Relaxed crystal structures

Al2O3 (R-3c), relaxed in PBE0:
{"group": "R-3c", "cell": {"a": 4.754, "c": 12.976}, "sites": [["Al", "12c", 0, 0, 0.352], ["O", "18e", 0.3061, 0, 0.25]]}

AlSbO4 (P21/c), relaxed in PBE0:
{"group": "P2_1/c", "cell": {"a": 5.911, "b": 4.56, "c": 5.465, "beta": 123.66}, "sites": [["Al", "2a", 0, 0, 0], ["Sb", "2b", 0.5, 0, 0], ["O", "4e", 0.1499, 0.303, 0.3102], ["O", "4e", 0.66, 0.3101, 0.3041]]}

GaAl3O6 (R-3c), relaxed in PBE0:
{"group": "R-3c", "cell": {"a": 9.624, "c": 13.098}, "sites": [["Ga", "12c", 0, 0, 0.3555], ["Al", "36f", 0.5001, -0.0006, 0.3519], ["O", "18e", 0.8425, 0, 0.25], ["O", "18e", 0.3467, 0, 0.25], ["O", "36f", 0.8517, 0.504, 0.2519]]}

GaAlO3 (P2/c), relaxed in PBE0:
{"group": "P2/c", "cell": {"a": 5.224, "b": 4.877, "c": 7.135, "beta": 95.58}, "sites": [["Ga", "4g", 0.2895, -0.0014, 0.3561], ["Al", "4g", 0.7956, 0.5011, 0.851], ["O", "2f", 0.5, 0.3155, 0.25], ["O", "2e", 0, 0.2056, 0.25], ["O", "4g", 0.6567, 0.8392, 0.4004], ["O", "4g", 0.149, 0.3554, 0.9044]]}
